Relaxed surfaces of Fe5Al3B2 (P4/mbm)

Miller indices refer to the conventional cell with roughly a = 8.6 Å, c = 2.8 Å. A slab's termination, or an adsorbate's site, needn't be the most stable one. Unless it was free, the lattice is the bulk crystal's, which may come from another functional.

A (110) slab (24 Al, 16 B and 40 Fe atoms), relaxed in r2SCAN with the first 40 atoms held:
80
Lattice="5.7313 0 0 0 12.2436 0 0 0 25.493" pbc="T T F"
Al 0 0.891 10.131
Al 2.866 0.891 10.131
Fe 1.433 3.061 10.131
Fe 4.299 3.061 10.131
Al 0 5.231 10.131
Al 2.866 5.231 10.131
B 0 7.665 10.131
B 2.866 7.665 10.131
Fe 1.433 9.183 10.131
Fe 4.299 9.183 10.131
B 0 10.7 10.131
B 2.866 10.7 10.131
Fe 1.433 7.051 11.449
Fe 4.299 7.051 11.449
Fe 1.433 11.315 11.449
Fe 4.299 11.315 11.449
B 0 3.061 11.648
B 2.866 3.061 11.648
Fe 1.433 1.742 12.263
Fe 4.299 1.742 12.263
Fe 1.433 4.379 12.263
Fe 4.299 4.379 12.263
Al 0 9.183 12.301
Al 2.866 9.183 12.301
Al 0 0 13.192
Al 2.866 0 13.192
Al 0 6.122 13.192
Al 2.866 6.122 13.192
Al 0 3.061 14.083
Al 2.866 3.061 14.083
Fe 1.433 7.864 14.121
Fe 4.299 7.864 14.121
Fe 1.433 10.501 14.121
Fe 4.299 10.501 14.121
B 0 9.183 14.735
B 2.866 9.183 14.735
Fe 1.433 0.929 14.934
Fe 4.299 0.929 14.934
Fe 1.433 5.193 14.934
Fe 4.299 5.193 14.934
Al 0 6.184 7.012
Al 2.866 6.184 7.012
Al 0 12.181 7.012
Al 2.866 12.181 7.012
Fe 1.433 1.737 7.954
Fe 4.299 1.737 7.954
Fe 1.433 4.385 7.954
Fe 4.299 4.385 7.954
Al 0 9.183 8.123
Al 2.866 9.183 8.123
B 0 3.061 8.591
B 2.866 3.061 8.591
Fe 1.433 7.039 8.777
Fe 4.299 7.039 8.777
Fe 1.433 11.326 8.777
Fe 4.299 11.326 8.777
Fe 1.433 3.061 16.163
Fe 4.299 3.061 16.163
Al 0 6.933 16.228
Al 2.866 6.933 16.228
Al 0 11.432 16.228
Al 2.866 11.432 16.228
B 0 1.525 16.308
B 2.866 1.525 16.308
B 0 4.597 16.308
B 2.866 4.597 16.308
Fe 1.433 9.183 16.294
Fe 4.299 9.183 16.294
Fe 1.433 0.939 17.677
Fe 4.299 0.939 17.677
Fe 1.433 5.183 17.677
Fe 4.299 5.183 17.677
B 0 9.183 17.945
B 2.866 9.183 17.945
Al 0 3.061 18.257
Al 2.866 3.061 18.257
Fe 1.433 7.765 18.275
Fe 4.299 7.765 18.275
Fe 1.433 10.6 18.275
Fe 4.299 10.6 18.275

A (110) slab (24 Al, 16 B and 40 Fe atoms), relaxed in r2SCAN with the first 52 atoms held:
80
Lattice="5.7313 0 0 0 12.2436 0 0 0 25.493" pbc="T T F"
Al 0 3.061 5.986
Al 2.866 3.061 5.986
Fe 1.433 7.765 5.968
Fe 4.299 7.765 5.968
Fe 1.433 10.6 5.968
Fe 4.299 10.6 5.968
B 0 9.183 6.298
B 2.866 9.183 6.298
Fe 1.433 0.939 6.565
Fe 4.299 0.939 6.565
Fe 1.433 5.183 6.565
Fe 4.299 5.183 6.565
B 0 1.525 7.935
B 2.866 1.525 7.935
B 0 4.597 7.935
B 2.866 4.597 7.935
Fe 1.433 9.183 7.949
Fe 4.299 9.183 7.949
Al 0 6.933 8.015
Al 2.866 6.933 8.015
Al 0 11.432 8.015
Al 2.866 11.432 8.015
Fe 1.433 3.061 8.08
Fe 4.299 3.061 8.08
Fe 1.433 0.929 9.309
Fe 4.299 0.929 9.309
Fe 1.433 5.193 9.309
Fe 4.299 5.193 9.309
B 0 9.183 9.508
B 2.866 9.183 9.508
Fe 1.433 7.864 10.122
Fe 4.299 7.864 10.122
Fe 1.433 10.501 10.122
Fe 4.299 10.501 10.122
Al 0 3.061 10.16
Al 2.866 3.061 10.16
Al 0 0 11.051
Al 2.866 0 11.051
Al 0 6.122 11.051
Al 2.866 6.122 11.051
Al 0 9.183 11.942
Al 2.866 9.183 11.942
Fe 1.433 1.742 11.98
Fe 4.299 1.742 11.98
Fe 1.433 4.379 11.98
Fe 4.299 4.379 11.98
B 0 3.061 12.595
B 2.866 3.061 12.595
Fe 1.433 7.051 12.794
Fe 4.299 7.051 12.794
Fe 1.433 11.315 12.794
Fe 4.299 11.315 12.794
Fe 1.433 9.183 14.009
Fe 4.299 9.183 14.009
Al 0 0.862 14.146
Al 2.866 0.862 14.146
Fe 1.433 3.061 14.129
Fe 4.299 3.061 14.129
Al 0 5.26 14.146
Al 2.866 5.26 14.146
B 0 7.673 14.128
B 2.866 7.673 14.128
B 0 10.692 14.128
B 2.866 10.692 14.128
Fe 1.433 7.062 15.465
Fe 4.299 7.062 15.465
Fe 1.433 11.304 15.465
Fe 4.299 11.304 15.465
B 0 3.061 15.666
B 2.866 3.061 15.666
Al 0 9.183 16.046
Al 2.866 9.183 16.046
Fe 1.433 1.74 16.302
Fe 4.299 1.74 16.302
Fe 1.433 4.382 16.302
Fe 4.299 4.382 16.302
Al 0 6.19 17.207
Al 2.866 6.19 17.207
Al 0 12.176 17.207
Al 2.866 12.176 17.207

A (110) slab with Cl added as an adsorbate (24 Al, 16 B, 1 Cl and 40 Fe atoms, net moment 0.1 μB), relaxed in r2SCAN with the first 52 atoms held:
81
Lattice="5.7313 0 0 0 12.2436 0 0 0 25.493" pbc="T T F"
Al 0 3.061 5.986
Al 2.866 3.061 5.986
Fe 1.433 7.765 5.968
Fe 4.299 7.765 5.968
Fe 1.433 10.6 5.968
Fe 4.299 10.6 5.968
B 0 9.183 6.298
B 2.866 9.183 6.298
Fe 1.433 0.939 6.565
Fe 4.299 0.939 6.565
Fe 1.433 5.183 6.565
Fe 4.299 5.183 6.565
B 0 1.525 7.935
B 2.866 1.525 7.935
B 0 4.597 7.935
B 2.866 4.597 7.935
Fe 1.433 9.183 7.949
Fe 4.299 9.183 7.949
Al 0 6.933 8.015
Al 2.866 6.933 8.015
Al 0 11.432 8.015
Al 2.866 11.432 8.015
Fe 1.433 3.061 8.08
Fe 4.299 3.061 8.08
Fe 1.433 0.929 9.309
Fe 4.299 0.929 9.309
Fe 1.433 5.193 9.309
Fe 4.299 5.193 9.309
B 0 9.183 9.508
B 2.866 9.183 9.508
Fe 1.433 7.864 10.122
Fe 4.299 7.864 10.122
Fe 1.433 10.501 10.122
Fe 4.299 10.501 10.122
Al 0 3.061 10.16
Al 2.866 3.061 10.16
Al 0 0 11.051
Al 2.866 0 11.051
Al 0 6.122 11.051
Al 2.866 6.122 11.051
Al 0 9.183 11.942
Al 2.866 9.183 11.942
Fe 1.433 1.742 11.98
Fe 4.299 1.742 11.98
Fe 1.433 4.379 11.98
Fe 4.299 4.379 11.98
B 0 3.061 12.595
B 2.866 3.061 12.595
Fe 1.433 7.051 12.794
Fe 4.299 7.051 12.794
Fe 1.433 11.315 12.794
Fe 4.299 11.315 12.794
Fe 1.433 9.179 14.003
Fe 4.299 9.18 14.002
Fe 4.299 3.1 14.144
Al 0.011 5.269 14.103
Al 2.855 5.269 14.103
B 0.007 7.679 14.13
B 2.858 7.679 14.13
B 0 10.697 14.128
B 2.866 10.697 14.128
Al 0 0.872 14.165
Al 2.865 0.872 14.165
Fe 1.433 3.101 14.153
Fe 4.299 7.053 15.427
Fe 1.433 7.103 15.526
Fe 1.433 11.315 15.453
Fe 4.299 11.305 15.461
B 0.006 3.323 15.677
B 2.86 3.323 15.677
Al 2.868 9.228 16.036
Al 5.729 9.228 16.036
Fe 4.299 4.628 16.245
Fe 1.433 1.968 16.306
Fe 4.299 1.967 16.313
Fe 1.433 4.659 16.362
Al 0.001 0.103 17.081
Al 2.865 0.103 17.081
Al 2.927 6.43 17.347
Al 5.67 6.43 17.347
Cl 4.299 6.915 19.238

A (110) slab with Cl added as an adsorbate (24 Al, 16 B, 1 Cl and 40 Fe atoms), relaxed in r2SCAN with the first 52 atoms held:
81
Lattice="5.7313 0 0 0 12.2436 0 0 0 25.493" pbc="T T F"
Al 0 3.061 5.986
Al 2.866 3.061 5.986
Fe 1.433 7.765 5.968
Fe 4.299 7.765 5.968
Fe 1.433 10.6 5.968
Fe 4.299 10.6 5.968
B 0 9.183 6.298
B 2.866 9.183 6.298
Fe 1.433 0.939 6.565
Fe 4.299 0.939 6.565
Fe 1.433 5.183 6.565
Fe 4.299 5.183 6.565
B 0 1.525 7.935
B 2.866 1.525 7.935
B 0 4.597 7.935
B 2.866 4.597 7.935
Fe 1.433 9.183 7.949
Fe 4.299 9.183 7.949
Al 0 6.933 8.015
Al 2.866 6.933 8.015
Al 0 11.432 8.015
Al 2.866 11.432 8.015
Fe 1.433 3.061 8.08
Fe 4.299 3.061 8.08
Fe 1.433 0.929 9.309
Fe 4.299 0.929 9.309
Fe 1.433 5.193 9.309
Fe 4.299 5.193 9.309
B 0 9.183 9.508
B 2.866 9.183 9.508
Fe 1.433 7.864 10.122
Fe 4.299 7.864 10.122
Fe 1.433 10.501 10.122
Fe 4.299 10.501 10.122
Al 0 3.061 10.16
Al 2.866 3.061 10.16
Al 0 0 11.051
Al 2.866 0 11.051
Al 0 6.122 11.051
Al 2.866 6.122 11.051
Al 0 9.183 11.942
Al 2.866 9.183 11.942
Fe 1.433 1.742 11.98
Fe 4.299 1.742 11.98
Fe 1.433 4.379 11.98
Fe 4.299 4.379 11.98
B 0 3.061 12.595
B 2.866 3.061 12.595
Fe 1.433 7.051 12.794
Fe 4.299 7.051 12.794
Fe 1.433 11.315 12.794
Fe 4.299 11.315 12.794
Fe 1.439 9.18 14.004
Fe 4.292 9.18 14.005
Al 2.866 0.845 14.125
Al 0 0.861 14.085
Fe 1.439 3.023 14.147
Fe 4.293 3.023 14.147
B 0 7.667 14.125
B 2.866 7.662 14.13
B 0 10.673 14.101
B 2.865 10.687 14.133
Al 0 5.244 14.164
Al 2.866 5.253 14.16
Fe 1.43 7.052 15.455
Fe 4.302 7.051 15.455
Fe 1.402 11.277 15.464
Fe 4.329 11.278 15.464
B 0 2.844 15.682
B 2.865 2.793 15.681
Al 0 9.123 16.036
Al 2.866 9.134 16.047
Fe 1.394 1.495 16.29
Fe 4.338 1.496 16.292
Fe 1.451 4.175 16.307
Fe 4.281 4.175 16.307
Al 0 6.021 17.085
Al 2.866 6.048 17.093
Al 2.866 12.022 17.218
Al 0 11.883 17.423
Cl 0.007 11.29 19.489

A (110) slab (24 Al, 16 B and 40 Fe atoms), relaxed in r2SCAN with the first 52 atoms held:
80
Lattice="5.7313 0 0 0 12.2436 0 0 0 25.493" pbc="T T F"
Al 0 3.061 5.986
Al 2.866 3.061 5.986
Fe 1.433 7.765 5.968
Fe 4.299 7.765 5.968
Fe 1.433 10.6 5.968
Fe 4.299 10.6 5.968
B 0 9.183 6.298
B 2.866 9.183 6.298
Fe 1.433 0.939 6.565
Fe 4.299 0.939 6.565
Fe 1.433 5.183 6.565
Fe 4.299 5.183 6.565
B 0 1.525 7.935
B 2.866 1.525 7.935
B 0 4.597 7.935
B 2.866 4.597 7.935
Fe 1.433 9.183 7.949
Fe 4.299 9.183 7.949
Al 0 6.933 8.015
Al 2.866 6.933 8.015
Al 0 11.432 8.015
Al 2.866 11.432 8.015
Fe 1.433 3.061 8.08
Fe 4.299 3.061 8.08
Fe 1.433 0.929 9.309
Fe 4.299 0.929 9.309
Fe 1.433 5.193 9.309
Fe 4.299 5.193 9.309
B 0 9.183 9.508
B 2.866 9.183 9.508
Fe 1.433 7.864 10.122
Fe 4.299 7.864 10.122
Fe 1.433 10.501 10.122
Fe 4.299 10.501 10.122
Al 0 3.061 10.16
Al 2.866 3.061 10.16
Al 0 0 11.051
Al 2.866 0 11.051
Al 0 6.122 11.051
Al 2.866 6.122 11.051
Al 0 9.183 11.942
Al 2.866 9.183 11.942
Fe 1.433 1.742 11.98
Fe 4.299 1.742 11.98
Fe 1.433 4.379 11.98
Fe 4.299 4.379 11.98
B 0 3.061 12.595
B 2.866 3.061 12.595
Fe 1.433 7.051 12.794
Fe 4.299 7.051 12.794
Fe 1.433 11.315 12.794
Fe 4.299 11.315 12.794
Fe 1.433 9.196 14.008
Fe 4.299 9.197 14.008
Fe 1.433 3.099 14.138
Fe 4.299 3.1 14.138
Al 0 5.271 14.124
Al 2.866 5.271 14.124
B 0 7.696 14.113
B 2.865 7.696 14.113
B 0 10.712 14.137
B 2.866 10.712 14.137
Al 0 0.873 14.167
Al 2.866 0.873 14.167
Fe 1.433 7.094 15.466
Fe 4.299 7.093 15.463
Fe 1.433 11.322 15.468
Fe 4.299 11.321 15.469
B 0 3.292 15.662
B 2.866 3.292 15.662
Al 0 9.246 16.048
Al 2.865 9.246 16.048
Fe 1.433 1.954 16.309
Fe 4.299 1.955 16.31
Fe 1.433 4.592 16.329
Fe 4.299 4.592 16.327
Al 0 0.098 17.104
Al 2.866 0.098 17.104
Al 2.867 6.394 17.32
Al 5.73 6.394 17.32

A (110) slab (24 Al, 16 B and 40 Fe atoms), relaxed in RPBE with the first 52 atoms held:
80
Lattice="5.712 0 0 0 12.2752 0 0 0 25.5235" pbc="T T F"
Al 0 3.069 5.998
Al 2.856 3.069 5.998
Fe 1.428 7.758 6.002
Fe 4.284 7.758 6.002
Fe 1.428 10.654 6.002
Fe 4.284 10.654 6.002
B 0 9.206 6.254
B 2.856 9.206 6.254
Fe 1.428 0.907 6.573
Fe 4.284 0.907 6.573
Fe 1.428 5.23 6.573
Fe 4.284 5.23 6.573
B 0 1.516 7.918
B 2.856 1.516 7.918
B 0 4.622 7.918
B 2.856 4.622 7.918
Fe 1.428 9.206 7.923
Fe 4.284 9.206 7.923
Fe 1.428 3.069 8.093
Fe 4.284 3.069 8.093
Al 0 6.967 8.099
Al 2.856 6.967 8.099
Al 0 11.446 8.099
Al 2.856 11.446 8.099
Fe 1.428 0.928 9.316
Fe 4.284 0.928 9.316
Fe 1.428 5.21 9.316
Fe 4.284 5.21 9.316
B 0 9.206 9.522
B 2.856 9.206 9.522
Fe 1.428 7.887 10.138
Fe 4.284 7.887 10.138
Fe 1.428 10.526 10.138
Fe 4.284 10.526 10.138
Al 0 3.069 10.174
Al 2.856 3.069 10.174
Al 0 0 11.066
Al 2.856 0 11.066
Al 0 6.138 11.066
Al 2.856 6.138 11.066
Fe 1.428 1.749 11.994
Fe 4.284 1.749 11.994
Fe 1.428 4.388 11.994
Fe 4.284 4.388 11.994
Al 0 9.206 11.958
Al 2.856 9.206 11.958
B 0 3.069 12.61
B 2.856 3.069 12.61
Fe 1.428 7.065 12.815
Fe 4.284 7.065 12.815
Fe 1.428 11.347 12.815
Fe 4.284 11.347 12.815
Fe 1.428 9.206 14.028
Fe 4.284 9.206 14.028
Al 0 0.866 14.103
Al 2.856 0.866 14.103
Al 0 5.271 14.103
Al 2.856 5.271 14.103
Fe 1.428 3.069 14.176
Fe 4.284 3.069 14.176
B 0 7.686 14.152
B 2.856 7.686 14.152
B 0 10.727 14.152
B 2.856 10.727 14.152
Fe 1.428 7.061 15.482
Fe 4.284 7.061 15.482
Fe 1.428 11.352 15.482
Fe 4.284 11.352 15.482
B 0 3.069 15.779
B 2.856 3.069 15.779
Al 0 9.206 16.051
Al 2.856 9.206 16.051
Fe 1.428 1.706 16.289
Fe 4.284 1.706 16.289
Fe 1.428 4.432 16.289
Fe 4.284 4.432 16.289
Al 0 6.205 17.235
Al 2.856 6.205 17.235
Al 0 12.208 17.235
Al 2.856 12.208 17.235

A (110) slab with C added as an adsorbate (24 Al, 16 B, 1 C and 40 Fe atoms), relaxed in RPBE with the first 56 atoms held:
81
Lattice="5.712 0 0 0 12.2752 0 0 0 25.5235" pbc="T T F"
Al 0 6.192 5.772
Al 2.856 6.192 5.772
Al 0 12.221 5.772
Al 2.856 12.221 5.772
Fe 1.428 1.708 6.742
Fe 4.284 1.708 6.742
Fe 1.428 4.429 6.742
Fe 4.284 4.429 6.742
Al 0 9.206 6.908
Al 2.856 9.206 6.908
B 0 3.069 7.283
B 2.856 3.069 7.283
Fe 1.428 7.034 7.54
Fe 4.284 7.034 7.54
Fe 1.428 11.379 7.54
Fe 4.284 11.379 7.54
Al 0 0.892 8.889
Al 2.856 0.892 8.889
Fe 1.428 3.069 8.889
Fe 4.284 3.069 8.889
Al 0 5.246 8.889
Al 2.856 5.246 8.889
B 0 7.681 8.889
B 2.856 7.681 8.889
Fe 1.428 9.206 8.889
Fe 4.284 9.206 8.889
B 0 10.731 8.889
B 2.856 10.731 8.889
Fe 1.428 7.065 10.208
Fe 4.284 7.065 10.208
Fe 1.428 11.347 10.208
Fe 4.284 11.347 10.208
B 0 3.069 10.414
B 2.856 3.069 10.414
Fe 1.428 1.749 11.03
Fe 4.284 1.749 11.03
Fe 1.428 4.388 11.03
Fe 4.284 4.388 11.03
Al 0 9.206 11.066
Al 2.856 9.206 11.066
Al 0 0 11.958
Al 2.856 0 11.958
Al 0 6.138 11.958
Al 2.856 6.138 11.958
Al 0 3.069 12.849
Al 2.856 3.069 12.849
Fe 1.428 7.887 12.885
Fe 4.284 7.887 12.885
Fe 1.428 10.526 12.885
Fe 4.284 10.526 12.885
B 0 9.206 13.501
B 2.856 9.206 13.501
Fe 1.428 0.928 13.707
Fe 4.284 0.928 13.707
Fe 1.428 5.21 13.707
Fe 4.284 5.21 13.707
Al 0 11.423 14.84
Fe 1.44 3.073 14.925
Fe 4.272 3.073 14.925
Al 0 6.97 14.943
Al 2.856 6.96 14.917
B 0 1.584 15.027
Al 2.856 11.455 14.999
B 2.856 1.515 15.122
B 0 4.627 15.105
B 2.856 4.619 15.092
Fe 1.433 9.182 15.094
Fe 4.278 9.182 15.094
Fe 1.33 0.897 16.434
Fe 4.382 0.897 16.434
Fe 1.446 5.214 16.447
Fe 4.266 5.214 16.447
B 0 9.063 16.769
B 2.856 9.197 16.757
Al 2.856 2.991 17.005
Al 0 3.086 16.984
Fe 1.478 7.724 17.045
Fe 4.234 7.724 17.045
Fe 1.333 10.601 17.018
Fe 4.379 10.601 17.018
C 0 11.981 17.124

A (110) slab (24 Al, 16 B and 40 Fe atoms), relaxed in RPBE with the first 56 atoms held:
80
Lattice="5.712 0 0 0 12.2752 0 0 0 25.5235" pbc="T T F"
Al 0 6.192 5.772
Al 2.856 6.192 5.772
Al 0 12.221 5.772
Al 2.856 12.221 5.772
Fe 1.428 1.708 6.742
Fe 4.284 1.708 6.742
Fe 1.428 4.429 6.742
Fe 4.284 4.429 6.742
Al 0 9.206 6.908
Al 2.856 9.206 6.908
B 0 3.069 7.283
B 2.856 3.069 7.283
Fe 1.428 7.034 7.54
Fe 4.284 7.034 7.54
Fe 1.428 11.379 7.54
Fe 4.284 11.379 7.54
Al 0 0.892 8.889
Al 2.856 0.892 8.889
Fe 1.428 3.069 8.889
Fe 4.284 3.069 8.889
Al 0 5.246 8.889
Al 2.856 5.246 8.889
B 0 7.681 8.889
B 2.856 7.681 8.889
Fe 1.428 9.206 8.889
Fe 4.284 9.206 8.889
B 0 10.731 8.889
B 2.856 10.731 8.889
Fe 1.428 7.065 10.208
Fe 4.284 7.065 10.208
Fe 1.428 11.347 10.208
Fe 4.284 11.347 10.208
B 0 3.069 10.414
B 2.856 3.069 10.414
Fe 1.428 1.749 11.03
Fe 4.284 1.749 11.03
Fe 1.428 4.388 11.03
Fe 4.284 4.388 11.03
Al 0 9.206 11.066
Al 2.856 9.206 11.066
Al 0 0 11.958
Al 2.856 0 11.958
Al 0 6.138 11.958
Al 2.856 6.138 11.958
Al 0 3.069 12.849
Al 2.856 3.069 12.849
Fe 1.428 7.887 12.885
Fe 4.284 7.887 12.885
Fe 1.428 10.526 12.885
Fe 4.284 10.526 12.885
B 0 9.206 13.501
B 2.856 9.206 13.501
Fe 1.428 0.928 13.707
Fe 4.284 0.928 13.707
Fe 1.428 5.21 13.707
Fe 4.284 5.21 13.707
Fe 1.428 3.068 14.927
Fe 4.284 3.068 14.927
Al 0 6.967 14.924
Al 2.856 6.966 14.921
Al 0 11.443 14.918
Al 2.856 11.443 14.924
B 0 1.516 15.103
B 2.856 1.514 15.107
B 0 4.621 15.105
B 2.856 4.62 15.103
Fe 1.428 9.204 15.101
Fe 4.284 9.204 15.101
Fe 1.425 0.903 16.449
Fe 4.287 0.903 16.449
Fe 1.43 5.228 16.45
Fe 4.282 5.228 16.45
B 0 9.195 16.766
B 2.856 9.209 16.767
Al 0 3.068 17.021
Al 2.856 3.063 17.021
Fe 1.433 7.753 17.019
Fe 4.279 7.753 17.019
Fe 1.422 10.652 17.017
Fe 4.29 10.652 17.017

A (110) slab with H added as an adsorbate (24 Al, 16 B, 40 Fe and 1 H atoms, net moment 1.1 μB), relaxed in r2SCAN with the first 56 atoms held:
81
Lattice="5.7313 0 0 0 12.2436 0 0 0 25.493" pbc="T T F"
Al 0 6.184 5.762
Al 2.866 6.184 5.762
Al 0 12.181 5.762
Al 2.866 12.181 5.762
Fe 1.433 1.737 6.704
Fe 4.299 1.737 6.704
Fe 1.433 4.385 6.704
Fe 4.299 4.385 6.704
Al 0 9.183 6.873
Al 2.866 9.183 6.873
B 0 3.061 7.341
B 2.866 3.061 7.341
Fe 1.433 7.039 7.527
Fe 4.299 7.039 7.527
Fe 1.433 11.326 7.527
Fe 4.299 11.326 7.527
Al 0 0.891 8.881
Al 2.866 0.891 8.881
Fe 1.433 3.061 8.881
Fe 4.299 3.061 8.881
Al 0 5.231 8.881
Al 2.866 5.231 8.881
B 0 7.665 8.881
B 2.866 7.665 8.881
Fe 1.433 9.183 8.881
Fe 4.299 9.183 8.881
B 0 10.7 8.881
B 2.866 10.7 8.881
Fe 1.433 7.051 10.199
Fe 4.299 7.051 10.199
Fe 1.433 11.315 10.199
Fe 4.299 11.315 10.199
B 0 3.061 10.398
B 2.866 3.061 10.398
Fe 1.433 1.742 11.013
Fe 4.299 1.742 11.013
Fe 1.433 4.379 11.013
Fe 4.299 4.379 11.013
Al 0 9.183 11.051
Al 2.866 9.183 11.051
Al 0 0 11.942
Al 2.866 0 11.942
Al 0 6.122 11.942
Al 2.866 6.122 11.942
Al 0 3.061 12.833
Al 2.866 3.061 12.833
Fe 1.433 7.864 12.871
Fe 4.299 7.864 12.871
Fe 1.433 10.501 12.871
Fe 4.299 10.501 12.871
B 0 9.183 13.485
B 2.866 9.183 13.485
Fe 1.433 0.929 13.684
Fe 4.299 0.929 13.684
Fe 1.433 5.193 13.684
Fe 4.299 5.193 13.684
Fe 1.433 3.069 14.915
Fe 4.299 3.079 14.914
Al 0.005 6.939 14.949
Al 2.861 6.939 14.949
B 2.871 1.54 15.049
B 5.726 1.54 15.049
Fe 1.433 9.193 15.046
Al 2.87 11.438 14.979
Al 5.727 11.438 14.979
B 2.876 4.604 15.065
B 5.721 4.604 15.065
Fe 4.299 9.172 15.059
Fe 1.433 0.955 16.421
Fe 4.299 0.965 16.425
Fe 1.433 5.188 16.416
Fe 4.299 5.246 16.439
B 2.869 9.182 16.702
B 5.728 9.182 16.702
Al 2.879 3.09 17.004
Al 5.718 3.09 17.004
Fe 4.299 7.713 17.004
Fe 1.433 7.776 17.007
Fe 1.433 10.61 17.007
Fe 4.299 10.595 17.037
H 4.299 6.227 17.797

A (110) slab with CO added as an adsorbate (24 Al, 16 B, 1 C, 40 Fe and 1 O atoms, net moment 1.2 μB), relaxed in r2SCAN with the first 56 atoms held:
82
Lattice="5.7313 0 0 0 12.2436 0 0 0 25.493" pbc="T T F"
Al 0 6.184 5.762
Al 2.866 6.184 5.762
Al 0 12.181 5.762
Al 2.866 12.181 5.762
Fe 1.433 1.737 6.704
Fe 4.299 1.737 6.704
Fe 1.433 4.385 6.704
Fe 4.299 4.385 6.704
Al 0 9.183 6.873
Al 2.866 9.183 6.873
B 0 3.061 7.341
B 2.866 3.061 7.341
Fe 1.433 7.039 7.527
Fe 4.299 7.039 7.527
Fe 1.433 11.326 7.527
Fe 4.299 11.326 7.527
Al 0 0.891 8.881
Al 2.866 0.891 8.881
Fe 1.433 3.061 8.881
Fe 4.299 3.061 8.881
Al 0 5.231 8.881
Al 2.866 5.231 8.881
B 0 7.665 8.881
B 2.866 7.665 8.881
Fe 1.433 9.183 8.881
Fe 4.299 9.183 8.881
B 0 10.7 8.881
B 2.866 10.7 8.881
Fe 1.433 7.051 10.199
Fe 4.299 7.051 10.199
Fe 1.433 11.315 10.199
Fe 4.299 11.315 10.199
B 0 3.061 10.398
B 2.866 3.061 10.398
Fe 1.433 1.742 11.013
Fe 4.299 1.742 11.013
Fe 1.433 4.379 11.013
Fe 4.299 4.379 11.013
Al 0 9.183 11.051
Al 2.866 9.183 11.051
Al 0 0 11.942
Al 2.866 0 11.942
Al 0 6.122 11.942
Al 2.866 6.122 11.942
Al 0 3.061 12.833
Al 2.866 3.061 12.833
Fe 1.433 7.864 12.871
Fe 4.299 7.864 12.871
Fe 1.433 10.501 12.871
Fe 4.299 10.501 12.871
B 0 9.183 13.485
B 2.866 9.183 13.485
Fe 1.433 0.929 13.684
Fe 4.299 0.929 13.684
Fe 1.433 5.193 13.684
Fe 4.299 5.193 13.684
Fe 4.304 3.036 14.889
Fe 1.429 3.053 14.934
Al 2.856 11.388 14.87
B 2.86 1.523 15.025
B 5.725 4.587 15.05
Al 0.007 6.942 14.964
Al 2.864 6.95 14.991
Fe 1.438 9.179 15.042
Fe 4.304 9.176 15.032
Al 5.73 11.414 15.011
B 5.725 1.514 15.126
B 2.874 4.597 15.06
Fe 1.461 0.918 16.446
Fe 4.188 0.857 16.418
Fe 1.426 5.14 16.428
Fe 4.308 5.184 16.388
B 2.875 9.046 16.617
B 0.01 9.187 16.636
Al 5.665 3.02 16.985
Al 2.934 3.061 16.981
Fe 4.364 7.759 17.05
Fe 4.198 10.557 17.031
Fe 1.399 7.742 17.059
Fe 1.495 10.525 17.07
C 2.994 12.006 17.476
O 1.944 12.096 18.236
